Relaxed structures from a DFT study of gaseous GeH2F2; name: difluorogermane

They can include metastable forms and fragments. An ion may have rearranged or come apart. Learned potentials proposed many of the starting structures.

The neutral form of GeH2F2 (2 F, 1 Ge and 2 H atoms, singlet), relaxed in ωB97X-D3(BJ):
5
pbc="F F F"
Ge 0.097 0.049 -0.024
H 1.271 -0.774 -0.54
H 0.271 1.551 0.162
F -0.399 -0.623 1.49
F -1.241 -0.203 -1.088

The cation of GeH2F2 (2 F, 1 Ge and 2 H atoms, charge +1, doublet), relaxed in ωB97X-D3(BJ):
5
pbc="F F F"
Ge 0.02 -0.318 -0.062
H 1.395 -0.723 -0.556
H 0.324 1.656 0.184
F -0.463 -0.517 1.526
F -1.277 -0.098 -1.092

The anion of GeH2F2 (2 F, 1 Ge and 2 H atoms, charge -1, doublet), relaxed in ωB97X-D3(BJ):
5
pbc="F F F"
Ge -0.224 -0.145 0.058
H 1.103 -0.736 -0.517
H -0.077 1.398 0.253
F 0.236 -0.544 1.865
F -1.038 0.026 -1.659
